Relaxed structures from a DFT study of the etch step NF3(g) → F (on 1 Al) + NF2 (on 1 O) (NF3 breaking its N-F bond) on bare α-Al2O3(0001)

They can include metastable forms and reference structures, such as a clean host or a free molecule. Learned potentials proposed many of the starting structures, and made any amorphous part.

A slab (Al56F3NO84), relaxed in r2SCAN+rVV10 with the first 35 atoms held:
144
Lattice="12.5758 0 0 -6.2879 10.891 0 0 0 25" pbc="T T F"
Al 0.001 0 6
Al 8.085 1.556 6
Al 3.594 3.112 6
Al -0.897 4.668 6
Al 7.187 6.224 6
Al 2.696 7.78 6
Al -1.796 9.335 6
O 11.002 0.59 6.137
O 1.299 1.069 6.137
O 3.871 1.453 6.137
O 6.511 2.146 6.137
O 9.383 2.625 6.137
O -0.621 3.009 6.137
O 2.019 3.702 6.137
O 4.892 4.181 6.137
O 7.464 4.565 6.137
O -2.472 5.258 6.137
O 0.401 5.737 6.137
O 2.972 6.121 6.137
O 5.612 6.814 6.137
O -4.091 7.293 6.137
O -1.519 7.677 6.137
O 1.121 8.369 6.137
O 3.994 8.848 6.137
O 6.565 9.233 6.137
O -3.37 9.925 6.137
O -0.498 10.404 6.137
O 2.074 10.789 6.137
Al 5.391 1.038 7.002
Al 0.899 2.594 7.002
Al 8.984 4.149 7.002
Al 4.492 5.705 7.002
Al 0.001 7.261 7.002
Al -4.491 8.817 7.002
Al 3.594 10.373 7.002
Al 2.695 0.52 7.285
Al 10.781 2.075 7.284
Al 6.289 3.631 7.285
Al 1.796 5.186 7.285
Al -2.694 6.742 7.284
Al 5.391 8.299 7.285
Al 0.899 9.854 7.284
O 4.277 0.061 8.282
O 6.792 0.561 8.282
O 9.593 0.934 8.283
O -0.216 1.618 8.28
O 2.301 2.116 8.28
O 5.102 2.49 8.282
O 7.869 3.173 8.283
O 10.382 3.673 8.279
O 0.611 4.046 8.28
O 3.381 4.732 8.28
O 5.895 5.228 8.282
O 8.695 5.602 8.282
O -1.113 6.285 8.282
O 1.403 6.785 8.283
O 4.204 7.158 8.283
O 6.971 7.841 8.282
O -3.089 8.339 8.282
O -0.287 8.713 8.282
O 2.48 9.397 8.282
O 4.996 9.896 8.282
O -4.778 10.266 8.279
Al 0.004 0.003 9.175
Al 8.085 1.555 9.178
Al 3.59 3.114 9.175
Al -0.899 4.664 9.175
Al 7.187 6.224 9.177
Al 2.696 7.78 9.177
Al -1.797 9.335 9.177
Al 5.389 1.038 9.581
Al 0.898 2.594 9.596
Al 8.983 4.148 9.581
Al 4.492 5.704 9.582
Al 0.001 7.259 9.581
Al -4.492 8.817 9.581
Al 3.596 10.374 9.582
O 8.375 0.104 10.48
O 11.175 0.477 10.478
O 1.114 0.965 10.467
O 3.882 1.659 10.478
O 6.681 2.03 10.48
O 9.199 2.533 10.482
O -0.618 3.221 10.467
O 2.2 3.593 10.467
O 4.708 4.09 10.481
O 7.476 4.771 10.481
O -2.303 5.143 10.481
O 0.216 5.643 10.479
O 2.985 6.325 10.483
O 5.784 6.699 10.481
O 8.299 7.2 10.48
O -1.506 7.883 10.48
O 1.293 8.255 10.48
O 3.809 8.757 10.48
O 6.578 9.436 10.481
O -3.2 9.81 10.481
O -0.683 10.312 10.48
Al 2.689 0.525 11.475
Al 10.789 2.077 11.475
Al 6.286 3.63 11.478
Al 1.794 5.176 11.475
Al -2.693 6.74 11.477
Al 5.391 8.3 11.477
Al 0.899 9.853 11.477
Al 0.004 0.009 11.755
Al 8.088 1.555 11.759
Al 3.584 3.11 11.755
Al -0.892 4.66 11.755
Al 7.186 6.223 11.759
Al 2.694 7.777 11.76
Al -1.797 9.336 11.758
O 6.966 0.447 12.622
O 9.609 1.141 12.624
O -0.392 1.531 12.617
O 2.464 2.006 12.616
O 5.108 2.697 12.622
O 7.684 3.079 12.623
O -2.013 3.558 12.629
O 0.625 4.242 12.616
O 3.19 4.632 12.63
O 6.067 5.114 12.623
O 8.707 5.808 12.623
O -1.296 6.186 12.622
O 1.575 6.667 12.624
O 4.215 7.365 12.623
O 6.786 7.747 12.623
O -2.915 8.226 12.622
O -0.277 8.92 12.622
O 2.296 9.302 12.623
O 5.173 9.787 12.623
O -4.769 10.479 12.629
O -2.199 10.861 12.623
Al 5.39 1.038 12.738
Al 8.984 4.148 12.738
Al 4.49 5.704 12.737
Al 0 7.26 12.743
Al -4.491 8.818 12.738
Al 3.595 10.372 12.744
Al 0.899 2.593 12.903
N 0.903 2.593 15.048
F 1.057 1.367 15.617
F -0.233 3.074 15.619
F 1.889 3.337 15.615

A slab (Al56F3NO84), relaxed in r2SCAN+rVV10 with the first 35 atoms held:
144
Lattice="12.5758 0 0 -6.2879 10.891 0 0 0 25" pbc="T T F"
Al 0.001 0 6
Al 8.085 1.556 6
Al 3.594 3.112 6
Al -0.897 4.668 6
Al 7.187 6.224 6
Al 2.696 7.78 6
Al -1.796 9.335 6
O 11.002 0.59 6.137
O 1.299 1.069 6.137
O 3.871 1.453 6.137
O 6.511 2.146 6.137
O 9.383 2.625 6.137
O -0.621 3.009 6.137
O 2.019 3.702 6.137
O 4.892 4.181 6.137
O 7.464 4.565 6.137
O -2.472 5.258 6.137
O 0.401 5.737 6.137
O 2.972 6.121 6.137
O 5.612 6.814 6.137
O -4.091 7.293 6.137
O -1.519 7.677 6.137
O 1.121 8.369 6.137
O 3.994 8.848 6.137
O 6.565 9.233 6.137
O -3.37 9.925 6.137
O -0.498 10.404 6.137
O 2.074 10.789 6.137
Al 5.391 1.038 7.002
Al 0.899 2.594 7.002
Al 8.984 4.149 7.002
Al 4.492 5.705 7.002
Al 0.001 7.261 7.002
Al -4.491 8.817 7.002
Al 3.594 10.373 7.002
Al 2.695 0.52 7.284
Al 10.781 2.075 7.284
Al 6.289 3.631 7.284
Al 1.797 5.186 7.284
Al -2.694 6.742 7.284
Al 5.391 8.298 7.284
Al 0.899 9.854 7.284
O 4.277 0.061 8.282
O 6.792 0.561 8.282
O 9.593 0.934 8.282
O -0.215 1.618 8.28
O 2.301 2.116 8.28
O 5.102 2.49 8.282
O 7.869 3.174 8.282
O 10.382 3.674 8.279
O 0.612 4.046 8.28
O 3.381 4.732 8.279
O 5.895 5.229 8.282
O 8.695 5.602 8.282
O -1.113 6.285 8.281
O 1.403 6.785 8.282
O 4.205 7.158 8.282
O 6.972 7.841 8.282
O -3.088 8.34 8.282
O -0.287 8.713 8.282
O 2.48 9.397 8.282
O 4.996 9.896 8.282
O -4.778 10.266 8.279
Al 0.004 0.002 9.174
Al 8.085 1.556 9.177
Al 3.591 3.114 9.175
Al -0.897 4.665 9.174
Al 7.187 6.224 9.177
Al 2.696 7.78 9.177
Al -1.796 9.335 9.177
Al 5.389 1.038 9.581
Al 0.899 2.593 9.595
Al 8.984 4.15 9.581
Al 4.493 5.705 9.581
Al 0.001 7.26 9.581
Al -4.491 8.817 9.581
Al 3.595 10.373 9.582
O 8.375 0.104 10.48
O 11.174 0.476 10.477
O 1.114 0.966 10.467
O 3.883 1.659 10.479
O 6.682 2.032 10.48
O 9.199 2.534 10.481
O -0.618 3.221 10.466
O 2.201 3.593 10.467
O 4.708 4.091 10.481
O 7.476 4.771 10.48
O -2.302 5.144 10.481
O 0.216 5.645 10.477
O 2.986 6.326 10.481
O 5.785 6.7 10.48
O 8.3 7.2 10.48
O -1.506 7.883 10.48
O 1.294 8.255 10.48
O 3.809 8.756 10.48
O 6.579 9.437 10.481
O -3.199 9.811 10.481
O -0.683 10.313 10.48
Al 2.689 0.526 11.475
Al 10.789 2.077 11.473
Al 6.286 3.63 11.477
Al 1.795 5.178 11.474
Al -2.693 6.741 11.477
Al 5.392 8.3 11.477
Al 0.9 9.854 11.477
Al 0.004 0.009 11.753
Al 8.088 1.556 11.759
Al 3.585 3.11 11.755
Al -0.892 4.661 11.753
Al 7.187 6.224 11.759
Al 2.695 7.777 11.759
Al -1.797 9.337 11.759
O 6.966 0.448 12.623
O 9.609 1.143 12.624
O -0.393 1.532 12.613
O 2.464 2.006 12.616
O 5.109 2.697 12.622
O 7.685 3.08 12.623
O -2.012 3.559 12.629
O 0.626 4.243 12.613
O 3.191 4.632 12.629
O 6.068 5.115 12.623
O 8.707 5.809 12.623
O -1.296 6.186 12.622
O 1.576 6.667 12.624
O 4.216 7.365 12.623
O 6.787 7.748 12.623
O -2.915 8.226 12.623
O -0.276 8.919 12.623
O 2.297 9.303 12.623
O 5.173 9.787 12.622
O -4.769 10.48 12.629
O -2.199 10.861 12.624
Al 5.39 1.038 12.742
Al 8.986 4.149 12.739
Al 4.491 5.704 12.74
Al 0.001 7.259 12.745
Al -4.491 8.819 12.741
Al 3.596 10.374 12.747
Al 0.898 2.594 12.898
N 0.837 2.618 15.046
F 0.767 1.393 15.634
F 1.906 3.204 15.649
F -0.23 3.284 15.561
